Relaxed structures from a DFT study of these cases:
- an O vacancy near the interface of amorphous HfO2 on amorphous InGa3Zn2O8
- an O vacancy with added 2 H near the interface of amorphous HfO2 on amorphous InGa3Zn2O8

They can include metastable forms and reference structures, such as a clean host or a free molecule. Learned potentials proposed many of the starting structures, and made any amorphous part.

A periodic cell (Ga30H2Hf40In10O159Zn20, charge +3, net moment 1 μB), relaxed in r2SCAN:
261
Lattice="11 0 0 0 11 0 0 0 25.96" pbc="T T T"
O 5.953 8.601 0.391
O 0.987 1.41 0.492
Ga 1.673 9.361 0.53
Zn 7.463 2.89 0.663
O 4.41 5.62 0.683
O 0.139 8.279 0.717
O 4.072 10.849 0.662
O 9.693 6.156 0.877
O 3.197 8.318 0.944
O 7.968 10.517 0.871
In 10.201 2.553 1.311
O 1.64 5.76 1.447
Zn 4.937 1.366 1.498
H 7.284 10.784 1.509
O 7.008 5.835 1.843
In 9.815 9.879 1.89
O 6.072 2.8 2.015
Ga 0.199 6.807 2.007
Zn 6.844 7.834 2.03
Ga 4.413 9.569 2.037
O 1.103 10.329 2.006
Zn 5.426 4.675 2.138
Ga 1.541 1.194 2.286
O 8.651 3.609 2.337
O 9.739 0.899 2.472
O 3.303 1.745 2.516
O 8.664 8.192 2.457
O 0.825 3.005 2.625
Ga 8.751 5.484 2.555
In 3.125 6.709 2.646
O 5.76 10.859 2.79
O 5.034 7.882 2.897
O 1.342 7.78 3.149
O 10.492 5.665 3.331
O 4.076 4.927 3.521
Zn 7.426 2.683 3.584
Zn 2.95 3.282 3.599
O 3.34 9.843 3.582
Ga 1.376 9.553 3.818
Ga 0.305 4.164 3.988
Zn 3.91 0.578 4.091
O 10.285 9.668 4.081
O 1.246 0.66 4.189
O 8.158 6.056 4.299
Ga 6.681 10.62 4.351
In 10.111 0.838 4.538
In 8.927 8.027 4.541
O 6.913 8.861 4.74
O 7.945 0.968 4.807
Ga 5.242 7.889 4.759
O 1.884 4.407 4.89
O 3.306 7.023 4.917
O 10.229 3.032 5.006
O 6.502 3.547 5.003
O 3.554 2.052 5.25
Ga 3.502 5.243 5.378
Ga 7.121 5.174 5.497
O 5.708 6.353 5.669
O 1.538 9.333 5.688
O 5.704 0.271 5.804
In 1.818 1.213 6.16
Zn 4.995 2.925 6.186
Ga 2.677 8.091 6.274
O 4.518 8.658 6.438
O 9.65 7.905 6.467
O 10.758 0.358 6.583
Ga 7.378 1.105 6.675
Zn 10.9 9.335 6.727
Ga 10.385 3.434 6.795
O 4.088 4.533 6.957
Ga 4.74 10.373 7.103
O 7.836 5.199 7.223
O 10.459 5.162 7.337
O 3.036 0.018 7.418
O 0.968 2.668 7.372
Zn 5.644 7.142 7.421
O 6.255 2.297 7.52
O 8.999 2.337 7.491
Ga 9.063 6.6 7.625
O 8.269 10.753 7.664
O 2.009 7.367 7.789
Ga 9.823 0.696 8.184
O 7.365 7.633 8.221
Zn 0.87 5.855 8.357
In 7.637 3.614 8.636
O 5.808 10.455 8.551
O 0.399 9.797 8.656
Ga 7.427 9.425 8.811
Ga 4.176 4.651 8.897
O 4.539 6.627 8.93
Ga 2.186 10.317 8.926
Zn 1.733 2.674 9.057
Zn 5.439 1.507 9.164
O 3.748 2.837 9.171
O 10.172 6.918 9.216
Ga 2.844 7.366 9.507
O 3.473 9.16 9.553
O 6.006 4.602 9.674
O 2.351 5.438 9.655
O 1.931 0.768 9.976
O 9.865 1.039 10.003
O 7.145 2.056 10.037
Ga 10.696 8.698 10.005
O 8.917 9.367 10.075
In 6.315 6.656 10.215
O 8.84 4.186 10.401
O 6.4 8.856 10.458
O 1.325 7.85 10.617
Ga 9.535 5.888 10.683
Ga 4.833 9.871 10.694
O 4.843 0.686 10.791
O 1.107 3.131 10.792
Ga 8.27 0.967 10.992
Zn 0.438 0.469 11.11
In 3.309 1.974 11.208
O 8.143 6.9 11.194
Zn 7.163 3.524 11.473
Ga 1.837 4.772 11.469
O 3.563 4.005 11.7
O 10.944 5.325 11.706
Ga 7.935 8.854 11.653
O 0.046 9.616 11.849
O 5.046 6.68 11.877
In 10.214 3.183 12.012
O 7.697 10.716 12.198
O 4.45 9.327 12.382
O 8.297 2.157 12.472
Ga 4.742 5.052 12.544
Ga 1.124 8.06 12.493
O 10.926 1.317 12.79
O 2.109 6.335 12.827
O 2.776 0.937 12.924
O 6.309 4.205 12.991
Zn 5.68 8.061 13.162
O 1.293 3.751 13.309
O 10.587 7.412 13.416
O 7.566 8.306 13.354
Zn 10.358 10.447 13.448
Zn 3.43 10.233 13.61
O 9.712 4.208 13.863
Hf 0.256 5.528 13.882
Hf 7.417 0.858 14.056
Hf 1.505 1.948 14.062
O 2.083 8.63 14.07
O 4.348 5.236 14.407
Zn 8.927 7.502 14.438
O 5.718 2.084 14.69
Hf 3.2 6.919 14.675
O 8.929 10.724 14.72
Hf 5.854 4.065 15.027
O 4.938 7.946 14.957
O 0.571 10.895 15.042
O 6.117 10.651 15.197
O 8.431 2.177 15.351
O 1.715 5.643 15.353
O 2.973 2.388 15.476
O 3.328 10.553 15.517
O 0.294 2.339 15.685
O 7.434 5.085 15.68
O 10.16 5.938 15.669
Hf 9.249 4.069 15.873
Hf 9.94 0.908 16.076
Hf 4.601 0.998 16.053
O 8.018 7.93 16.075
Hf 1.596 9.498 16.102
Hf 6.212 8.894 16.321
O 2.73 7.664 16.577
O 0.049 8.146 16.657
Hf 0.78 6.251 17.042
Hf 1.849 3.002 17.113
O 0.038 4.138 17.143
O 5.487 4.062 17.068
O 5.971 1.256 17.533
O 5.581 7.219 17.533
O 10.195 10.441 17.46
Hf 9.195 8.582 17.606
O 3.535 1.893 17.849
O 8.538 4.356 17.842
Hf 6.894 5.624 17.777
O 4.991 9.745 17.831
O 7.559 9.789 17.759
O 9.57 1.901 17.877
O 2.191 10.039 17.9
O 2.29 4.82 17.977
Hf 3.783 8.085 18.367
O 1.087 1.732 18.504
O 8.313 6.955 18.618
Hf 5.322 2.855 18.751
O 10.872 5.801 18.898
Hf 10.141 3.704 18.951
O 1.758 7.498 18.956
Hf 6.464 10.964 19.086
Hf 2.731 0.495 19.234
Hf 10.145 0.463 19.211
O 6.281 4.729 19.53
O 10.232 8.539 19.464
O 3.947 6.42 19.604
O 7.005 2.167 19.688
O 4.684 0.945 19.939
Hf 1.895 5.592 19.855
O 8.398 10.834 20.032
O 3.348 9.399 20.057
Hf 9.55 6.709 20.234
O 0.835 10.801 20.17
O 0.857 3.872 20.282
O 4.196 3.46 20.361
Hf 1.125 8.8 20.402
O 9.907 2.123 20.47
O 9.095 4.694 20.524
O 6.177 9.686 20.712
O 2.409 1.547 21.087
Hf 7.627 3.436 21.131
Hf 4.811 5.315 21.134
O 0.436 6.856 21.247
O 8.22 7.669 21.44
Hf 0.63 2.273 21.511
O 2.746 5.625 21.709
Hf 8.093 9.701 21.705
Hf 4.498 9.052 21.823
Hf 4.202 1.97 21.904
O 5.284 7.145 21.985
O 10.196 9.61 21.962
O 6.73 4.993 22.066
O 2.347 8.488 22.102
O 6.271 2.041 22.212
O 4.362 10.925 22.517
O 4.353 3.934 22.831
O 8.607 2.975 22.968
O 0.644 3.545 23.046
Hf 1.66 6.816 22.956
Hf 7.148 6.822 22.994
O 6.8 8.885 23.179
O 0.425 1.025 23.265
O 8.274 0.001 23.378
O 9.145 6.082 23.44
Hf 10.88 10.11 23.719
Hf 7.165 1.634 23.864
O 3.252 1.654 23.941
Hf 9.915 4.276 23.887
O 0.423 8.172 23.916
O 4.207 8.824 24.066
O 5.803 6.038 24.531
O 2.99 6.291 24.513
Hf 3.913 10.8 24.55
O 0.403 5.777 24.557
Hf 1.39 2.192 24.703
H 7.432 4.123 24.661
Hf 4.517 4.321 24.728
O 6.021 0.175 24.759
O 1.826 10.271 24.884
O 5.971 2.99 25.023
O 7.924 7.54 25.005
Hf 7.394 9.603 25.036
Hf 9.976 7.325 25.125
O 9.513 9.485 25.062
O 8.16 4.335 25.271
O 10.714 3.343 25.441
O 2.642 3.732 25.364
Hf 4.487 7.421 25.493
Ga 1.799 5.312 25.695
Zn 7.312 5.974 25.954

A periodic cell (Ga30H2Hf40In10O159Zn20, charge +2), relaxed in r2SCAN:
261
Lattice="11 0 0 0 11 0 0 0 25.96" pbc="T T T"
O 5.893 8.644 0.408
O 0.864 1.343 0.467
Ga 1.686 9.384 0.53
Zn 7.411 2.996 0.598
O 0.116 8.344 0.744
O 4.066 10.864 0.671
O 4.431 5.674 0.759
O 9.803 6.157 0.89
O 3.189 8.319 0.915
O 7.982 10.375 0.928
In 10.143 2.489 1.288
O 1.623 5.735 1.439
Zn 4.959 1.39 1.453
H 7.311 10.691 1.556
O 7.074 5.793 1.757
Zn 6.885 7.774 1.915
In 9.836 9.83 1.929
O 6.114 2.788 2.031
Ga 0.236 6.828 2.039
Ga 4.493 9.529 1.975
O 1.148 10.332 2.03
Zn 5.488 4.674 2.142
Ga 1.533 1.199 2.259
O 8.695 3.592 2.35
O 9.715 0.856 2.488
O 3.298 1.755 2.465
Ga 8.792 5.476 2.521
In 3.194 6.651 2.546
O 8.69 8.116 2.47
O 0.809 2.989 2.578
O 5.787 10.869 2.793
O 5.083 7.841 2.873
O 1.428 7.763 3.129
O 10.514 5.673 3.363
O 4.124 4.893 3.524
Zn 7.467 2.663 3.574
Zn 2.991 3.26 3.59
O 3.41 9.811 3.554
Ga 1.463 9.533 3.799
Zn 3.949 0.564 4.011
Ga 0.322 4.142 3.957
O 10.312 9.626 4.098
O 1.273 0.657 4.184
O 8.152 6.016 4.274
Ga 6.702 10.602 4.353
In 10.139 0.803 4.539
In 8.922 7.984 4.542
Ga 5.261 7.86 4.729
O 7.978 0.942 4.819
O 6.927 8.846 4.76
O 1.909 4.365 4.865
O 3.335 6.999 4.903
O 10.267 3.003 4.997
O 6.545 3.505 5.015
O 3.605 2.011 5.216
Ga 3.523 5.222 5.357
Ga 7.139 5.145 5.491
O 5.734 6.335 5.667
O 1.583 9.32 5.675
O 5.749 0.251 5.826
In 1.86 1.201 6.138
Zn 5.027 2.895 6.17
Ga 2.707 8.061 6.26
O 4.541 8.639 6.434
O 9.671 7.878 6.464
O 10.788 0.337 6.585
Ga 7.402 1.083 6.674
Zn 10.925 9.315 6.687
Ga 10.418 3.406 6.782
O 4.102 4.5 6.94
Ga 4.763 10.351 7.099
O 7.858 5.178 7.221
O 10.482 5.133 7.339
O 3.063 0.011 7.419
O 1.008 2.65 7.359
Zn 5.665 7.138 7.408
O 6.28 2.278 7.526
O 9.034 2.316 7.496
Ga 9.084 6.575 7.623
O 8.288 10.735 7.679
O 2.025 7.35 7.78
Ga 9.85 0.667 8.186
O 7.383 7.613 8.226
Zn 0.891 5.835 8.351
In 7.664 3.591 8.634
O 0.415 9.774 8.645
O 5.817 10.426 8.563
Ga 7.446 9.405 8.817
Ga 4.2 4.633 8.876
O 4.555 6.61 8.917
Ga 2.2 10.302 8.916
Zn 1.749 2.655 9.054
Zn 5.457 1.492 9.164
O 3.765 2.825 9.173
O 10.19 6.895 9.214
Ga 2.859 7.349 9.5
O 3.483 9.143 9.556
O 6.026 4.584 9.661
O 2.367 5.425 9.653
O 1.944 0.749 9.973
O 9.884 1.012 10.007
O 7.165 2.035 10.042
Ga 10.715 8.678 9.999
O 8.937 9.34 10.083
In 6.331 6.638 10.206
O 8.857 4.164 10.405
O 6.421 8.837 10.464
O 1.338 7.833 10.617
Ga 9.551 5.868 10.681
Ga 4.853 9.857 10.686
O 4.854 0.673 10.789
O 1.124 3.116 10.789
Ga 8.289 0.946 10.999
Zn 0.458 0.449 11.116
In 3.32 1.962 11.209
O 8.156 6.874 11.192
Zn 7.176 3.503 11.476
Ga 1.85 4.759 11.467
O 3.571 3.992 11.708
O 10.96 5.309 11.706
Ga 7.956 8.827 11.662
O 5.064 6.669 11.87
O 0.062 9.602 11.856
In 10.23 3.166 12.021
O 7.719 10.692 12.206
O 4.477 9.322 12.38
O 8.309 2.138 12.478
Ga 4.751 5.044 12.543
Ga 1.134 8.045 12.496
O 10.938 1.3 12.792
O 2.119 6.32 12.831
O 2.784 0.924 12.924
O 6.31 4.183 12.986
Zn 5.696 8.046 13.168
O 1.298 3.731 13.315
O 10.596 7.397 13.416
O 7.587 8.274 13.361
Zn 10.365 10.433 13.456
Zn 3.449 10.22 13.609
O 9.719 4.197 13.863
Hf 0.265 5.515 13.885
Hf 7.423 0.842 14.068
Hf 1.516 1.929 14.075
O 2.097 8.619 14.068
O 4.354 5.232 14.403
Zn 8.937 7.471 14.47
O 5.722 2.069 14.698
Hf 3.205 6.913 14.687
O 8.938 10.715 14.732
Hf 5.853 4.053 15.032
O 4.944 7.939 14.959
O 0.576 10.886 15.049
O 6.127 10.64 15.209
O 8.434 2.166 15.356
O 1.713 5.64 15.361
O 2.978 2.384 15.484
O 3.336 10.548 15.51
O 0.301 2.326 15.696
O 7.433 5.078 15.667
O 10.152 5.937 15.661
Hf 9.243 4.063 15.875
Hf 9.944 0.9 16.094
Hf 4.601 0.993 16.07
O 8.014 7.92 16.098
Hf 1.603 9.492 16.113
Hf 6.211 8.886 16.345
O 2.73 7.664 16.585
O 0.045 8.145 16.664
Hf 1.847 3.002 17.125
O 5.481 4.045 17.056
O 0.027 4.137 17.141
Hf 0.769 6.247 17.054
O 5.97 1.248 17.548
O 5.565 7.214 17.54
O 10.191 10.437 17.48
Hf 9.193 8.575 17.637
O 8.526 4.346 17.832
Hf 6.892 5.63 17.787
O 4.99 9.739 17.846
O 7.555 9.78 17.782
O 3.531 1.893 17.859
O 9.566 1.897 17.887
O 2.206 10.067 17.886
O 2.271 4.823 17.991
Hf 3.769 8.089 18.388
O 1.082 1.742 18.515
O 8.302 6.947 18.638
Hf 5.321 2.857 18.759
O 10.848 5.807 18.896
Hf 10.127 3.708 18.959
O 1.741 7.513 18.962
Hf 6.458 10.959 19.112
Hf 10.14 0.463 19.235
Hf 2.714 0.501 19.26
O 6.245 4.74 19.504
O 10.221 8.527 19.483
O 3.925 6.432 19.619
O 6.992 2.161 19.712
Hf 1.869 5.609 19.875
O 4.671 0.944 19.952
O 3.326 9.406 20.071
O 8.394 10.833 20.053
O 0.831 10.78 20.169
O 0.827 3.892 20.308
Hf 9.54 6.707 20.277
O 4.196 3.453 20.364
Hf 1.114 8.779 20.448
O 9.902 2.127 20.475
O 9.068 4.693 20.508
O 6.167 9.688 20.734
O 2.381 1.571 21.113
Hf 4.797 5.308 21.14
Hf 7.632 3.411 21.168
O 0.436 6.838 21.259
O 8.202 7.677 21.455
Hf 0.603 2.314 21.557
O 2.729 5.587 21.705
Hf 8.07 9.717 21.742
Hf 4.471 9.042 21.848
Hf 4.205 1.971 21.912
O 6.723 4.993 22.045
O 5.271 7.141 21.988
O 10.188 9.593 21.975
O 2.349 8.449 22.12
O 6.264 2.089 22.271
O 4.377 10.932 22.519
O 4.334 3.921 22.839
O 8.655 2.938 22.936
Hf 1.694 6.746 23.034
Hf 7.13 6.807 23.009
O 0.607 3.484 23.157
O 6.787 8.861 23.207
O 0.409 0.988 23.257
O 8.188 0.031 23.386
O 9.13 6.09 23.427
Hf 10.914 10.072 23.72
O 3.248 1.642 23.941
Hf 7.169 1.735 23.953
Hf 9.779 4.294 24.004
O 0.473 8.161 23.959
O 4.203 8.849 24.061
O 3.096 6.237 24.419
O 0.387 5.792 24.536
O 5.796 6.028 24.536
Hf 3.957 10.806 24.562
Hf 1.407 2.109 24.683
Hf 4.433 4.349 24.735
O 6.033 0.207 24.81
O 1.846 10.313 24.892
O 9.499 9.477 25
Hf 7.384 9.613 25.038
O 5.859 2.974 25.114
Hf 9.976 7.338 25.146
O 7.918 7.518 25.069
O 8.312 4.242 25.337
O 2.62 3.687 25.41
Hf 4.437 7.385 25.459
O 10.925 3.534 25.61
Zn 7.321 5.784 25.822
H 8.391 1.764 25.899
Ga 1.315 4.883 25.87

A periodic cell (Ga30H2Hf40In10O159Zn20, charge +2), relaxed in r2SCAN:
261
Lattice="11 0 0 0 11 0 0 0 25.96" pbc="T T T"
Ga 0.911 4.886 0.105
O 6.103 8.509 0.203
O 0.649 1.367 0.444
H 8.258 1.709 0.373
Ga 1.757 9.391 0.595
O 4.139 10.924 0.686
Zn 4.722 1.827 0.833
O 4.484 5.743 0.795
O 10.138 5.965 0.939
O 0.177 8.367 0.886
O 3.327 8.4 0.902
O 7.963 10.164 1.079
In 9.888 2.507 1.242
H 6.777 3.019 1.158
O 1.699 5.734 1.507
O 7.179 5.769 1.624
Zn 7.449 0.88 1.8
Zn 6.991 7.793 1.79
O 6.242 2.718 1.912
In 9.826 9.784 1.946
Ga 4.522 9.65 2.007
O 1.173 10.43 2.032
Ga 1.492 1.325 2.167
O 3.28 1.932 2.242
Zn 5.648 4.719 2.208
Ga 0.397 6.871 2.203
O 8.839 7.848 2.423
O 0.667 3.035 2.496
Ga 8.869 5.636 2.527
In 3.35 6.681 2.454
O 9.418 0.876 2.593
O 8.879 3.756 2.567
O 5.213 7.989 2.841
O 5.92 0.06 2.908
O 1.652 7.888 3.103
Zn 2.998 3.36 3.468
O 4.236 4.914 3.52
O 10.572 5.854 3.543
O 3.513 10.021 3.551
Zn 4.186 0.823 3.745
Ga 1.626 9.654 3.766
Ga 0.264 4.179 3.906
O 10.304 9.605 4.048
O 1.273 0.764 4.137
Zn 8.189 2.914 4.121
O 8.121 6.046 4.283
Ga 6.795 10.669 4.476
In 10.191 0.708 4.592
In 8.993 7.945 4.554
Ga 5.365 7.917 4.712
O 1.914 4.378 4.751
O 7.038 8.897 4.76
O 3.414 7.015 4.874
O 8.099 0.961 5.014
O 10.171 3.063 5.001
O 6.645 3.562 5.013
O 3.693 2.096 5.086
Ga 3.523 5.228 5.318
Ga 7.147 5.215 5.556
O 1.642 9.373 5.627
O 5.785 6.421 5.702
O 5.821 0.314 5.908
In 1.981 1.267 6.064
Zn 5.12 2.907 6.122
Ga 2.764 8.092 6.206
O 4.586 8.704 6.393
O 9.746 7.9 6.477
O 10.884 0.351 6.605
Zn 0.021 9.312 6.717
Ga 7.452 1.071 6.827
Ga 10.457 3.424 6.81
O 4.134 4.506 6.885
Ga 4.795 10.392 7.122
O 1.099 2.712 7.278
O 7.919 5.201 7.254
O 10.53 5.161 7.329
O 3.097 0.065 7.404
Zn 5.689 7.237 7.427
O 6.328 2.338 7.551
O 9.119 2.327 7.575
Ga 9.125 6.613 7.644
O 2.048 7.423 7.739
O 8.377 10.73 7.758
Ga 9.954 0.648 8.232
O 7.43 7.648 8.221
Zn 0.926 5.883 8.337
O 5.882 10.468 8.563
In 7.709 3.619 8.676
O 0.431 9.814 8.664
Ga 4.224 4.656 8.831
O 4.572 6.649 8.893
Ga 7.487 9.416 8.86
Ga 2.232 10.347 8.902
Zn 1.772 2.679 9.016
O 3.782 2.851 9.144
Zn 5.473 1.553 9.182
O 10.224 6.915 9.229
Ga 2.887 7.391 9.47
O 3.522 9.189 9.53
O 6.029 4.611 9.62
O 2.397 5.458 9.611
O 1.952 0.788 9.952
Ga 10.748 8.701 10.03
O 9.928 1.015 10.052
O 7.195 2.044 10.062
O 8.966 9.341 10.13
In 6.335 6.639 10.21
O 8.876 4.172 10.437
O 6.432 8.839 10.465
O 1.389 7.856 10.603
Ga 9.57 5.88 10.694
Ga 4.878 9.881 10.711
O 4.85 0.697 10.772
O 1.146 3.144 10.754
Ga 8.312 0.928 11.01
Zn 0.515 0.448 11.151
In 3.324 1.989 11.204
O 8.161 6.872 11.184
Ga 1.867 4.795 11.434
Zn 7.223 3.474 11.538
O 3.576 4.017 11.674
O 10.994 5.325 11.685
Ga 7.963 8.812 11.687
O 0.106 9.602 11.849
O 5.078 6.686 11.874
In 10.273 3.142 12.002
O 7.686 10.679 12.2
O 4.515 9.35 12.404
O 8.348 2.104 12.489
Ga 4.754 5.058 12.532
Ga 1.164 8.037 12.495
O 10.975 1.29 12.815
O 2.131 6.318 12.818
O 2.8 0.912 12.905
O 6.274 4.145 12.986
Zn 5.71 8.049 13.201
O 1.308 3.726 13.309
O 10.607 7.408 13.395
O 7.608 8.248 13.38
Zn 10.383 10.397 13.461
Zn 3.447 10.207 13.639
O 9.725 4.189 13.802
Hf 0.263 5.518 13.864
Hf 7.423 0.801 14.074
Hf 1.562 1.939 14.075
O 2.119 8.609 14.064
O 4.314 5.225 14.378
Zn 8.949 7.461 14.519
O 5.739 2.024 14.688
Hf 3.199 6.911 14.703
O 8.93 10.668 14.718
Hf 5.764 4.012 15.042
O 4.941 7.926 14.976
O 0.547 10.781 15.042
O 8.473 2.129 15.325
O 6.131 10.602 15.255
O 1.681 5.654 15.358
O 3.042 2.428 15.462
O 3.308 10.553 15.539
O 7.349 5.055 15.619
O 10.091 5.943 15.608
O 0.4 2.192 15.73
Hf 9.156 4.072 15.796
Hf 9.95 0.836 16.091
Hf 4.603 0.974 16.073
O 7.988 7.887 16.144
Hf 1.57 9.447 16.15
Hf 6.197 8.846 16.403
O 2.728 7.66 16.593
O 0.013 8.091 16.707
O 5.424 3.951 17.046
O 10.975 4.108 17.044
Hf 1.841 2.978 17.109
Hf 0.701 6.191 17.064
O 5.526 7.143 17.541
O 10.142 10.36 17.477
O 5.923 1.172 17.591
O 8.474 4.248 17.727
Hf 9.154 8.482 17.729
Hf 6.88 5.575 17.811
O 9.528 1.802 17.867
O 3.489 1.85 17.852
O 4.97 9.659 17.928
O 7.518 9.697 17.889
O 2.132 10.077 17.909
O 2.202 4.793 18
Hf 3.743 8.02 18.403
O 1.056 1.786 18.539
O 8.261 6.84 18.689
Hf 5.252 2.802 18.772
Hf 10.099 3.622 18.882
O 10.79 5.756 18.911
O 1.703 7.464 18.952
Hf 10.046 0.367 19.244
Hf 6.391 10.903 19.185
Hf 2.632 0.507 19.281
O 6.18 4.66 19.477
O 3.878 6.384 19.632
O 10.172 8.461 19.555
O 6.895 2.046 19.75
Hf 1.793 5.563 19.892
O 4.578 0.921 19.982
O 3.263 9.359 20.078
O 8.333 10.783 20.13
O 0.754 10.751 20.187
O 8.918 4.549 20.26
O 9.87 2.054 20.396
O 4.139 3.439 20.389
O 0.736 3.873 20.351
Hf 9.477 6.552 20.44
Hf 1.063 8.731 20.421
O 6.101 9.751 20.922
O 2.301 1.569 21.147
Hf 7.56 3.353 21.116
Hf 4.722 5.304 21.17
O 0.426 6.82 21.257
O 8.068 7.756 21.346
Hf 0.493 2.26 21.547
O 2.672 5.592 21.723
Hf 4.129 1.993 21.947
Hf 4.359 9.04 21.858
Hf 8.022 9.729 21.866
O 6.611 4.924 22.001
O 5.259 7.176 22.004
O 10.102 9.577 22.087
O 2.268 8.457 22.151
O 6.179 2.17 22.406
O 9.133 5.756 22.482
O 4.256 10.963 22.548
O 8.716 2.833 22.724
O 4.201 3.932 22.869
Hf 7.217 6.686 22.904
O 0.464 3.479 23.137
Hf 1.641 6.743 23.051
O 0.349 0.964 23.286
O 7.068 8.707 23.477
O 8.159 0.161 23.55
Hf 9.64 4.324 23.791
Hf 10.853 10.065 23.796
O 3.113 1.686 24.015
O 4.238 8.913 24.046
Hf 7.149 2.002 24.085
O 0.496 8.178 24.062
O 3.076 6.324 24.413
O 0.249 5.788 24.469
O 5.758 5.957 24.498
Hf 3.874 10.848 24.562
Hf 1.246 2.192 24.68
O 8.371 6.592 24.735
Hf 4.169 4.42 24.754
O 5.994 0.379 24.881
O 7.996 3.76 24.905
O 1.844 10.309 24.958
O 9.437 9.341 25.053
Hf 7.357 9.871 25.101
O 5.431 2.956 25.321
Hf 10.11 7.34 25.317
O 2.339 3.815 25.441
Hf 4.557 7.406 25.369
O 10.654 3.548 25.557
Zn 7.206 5.307 25.725
